Relaxed structures: P-3m1 SiTe2(0001) on Fm-3m Cu(111)

3 cells of SiTe2(0001) on 7 of Cu(111), with [1-100] along [2-31]; the film is strained by +1.8% and +1.8% in the plane and −2.2% along its normal. The learned potential PET-MAD placed the film on the substrate, for up to three pairs of terminations. DFT then relaxed up to 6 Å on each side of the interface, with the rest of the substrate held and the rest of the film rigid, and the same atoms of each slab alone.

The interface (42 Cu, 6 Si and 12 Te atoms), relaxed in r2SCAN+rVV10:
60
Lattice="-1.262 6.5574 0 -5.0479 -4.3716 0 0 0 35.84" pbc="T T F"
Cu -5.047 -1.462 6.872
Cu -2.523 -1.462 6.872
Cu -3.785 0.724 6.872
Cu -1.261 0.724 6.872
Cu -5.047 2.91 6.872
Cu -2.523 2.91 6.872
Cu -1.261 5.095 6.872
Cu -5.048 -2.92 8.899
Cu -3.786 -0.734 8.899
Cu -1.262 -0.734 8.899
Cu -5.048 1.452 8.899
Cu -2.524 1.452 8.899
Cu -3.786 3.638 8.899
Cu -1.262 3.638 8.899
Cu -3.781 -2.184 10.932
Cu -5.043 0.002 10.932
Cu -2.519 0.002 10.932
Cu -6.305 2.188 10.932
Cu -3.781 2.188 10.932
Cu -1.257 2.188 10.932
Cu -2.519 4.374 10.932
Cu -5.044 -1.459 12.982
Cu -2.523 -1.458 12.979
Cu -3.787 0.729 13
Cu -1.265 0.733 12.98
Cu -5.052 2.909 12.981
Cu -2.524 2.918 12.98
Cu -1.266 5.099 12.982
Cu -5.046 -2.919 15.033
Cu -3.774 -0.738 15.044
Cu -1.261 -0.713 15.025
Cu -5.056 1.452 15.047
Cu -2.516 1.466 15.045
Cu -3.796 3.631 15.023
Cu -1.239 3.63 15.028
Cu -2.516 4.373 16.977
Cu -3.768 -2.183 17.09
Cu -5.045 -0.007 17.092
Cu -2.505 -0.002 17.087
Cu -6.306 2.176 17.109
Cu -3.782 2.2 17.078
Cu -1.262 2.196 17.104
Te -5.018 -2.861 19.308
Te -3.752 0.778 19.296
Te -2.489 4.432 19.423
Si -5.443 -0.684 21.049
Si -1.639 0.039 21.062
Si -4.161 2.974 21.055
Te -3.318 -1.407 22.568
Te -5.846 1.497 22.564
Te -2.07 2.235 22.567
Te -4.992 -2.867 26.018
Te -3.73 0.776 26.018
Te -2.468 4.419 26.018
Si -5.419 -0.685 27.627
Si -1.633 0.043 27.627
Si -4.157 2.958 27.627
Te -3.314 -1.414 29.21
Te -5.838 1.5 29.21
Te -2.052 2.229 29.21

The strained slab of P-3m1 SiTe2(0001) alone (6 Si and 12 Te atoms), relaxed in r2SCAN+rVV10:
18
Lattice="-1.262 6.5574 0 -5.0479 -4.3716 0 0 0 23.04" pbc="T T F"
Te -4.975 -2.855 6.576
Te -3.713 0.787 6.576
Te -2.451 4.431 6.576
Si -5.416 -0.663 8.168
Si -1.63 0.066 8.168
Si -4.154 2.981 8.168
Te -3.331 -1.385 9.761
Te -5.855 1.528 9.761
Te -2.069 2.257 9.761
Te -5.016 -2.852 13.093
Te -3.754 0.791 13.093
Te -2.492 4.434 13.093
Si -5.444 -0.671 14.702
Si -1.658 0.058 14.702
Si -4.181 2.972 14.702
Te -3.338 -1.399 16.285
Te -5.862 1.515 16.285
Te -2.076 2.244 16.285
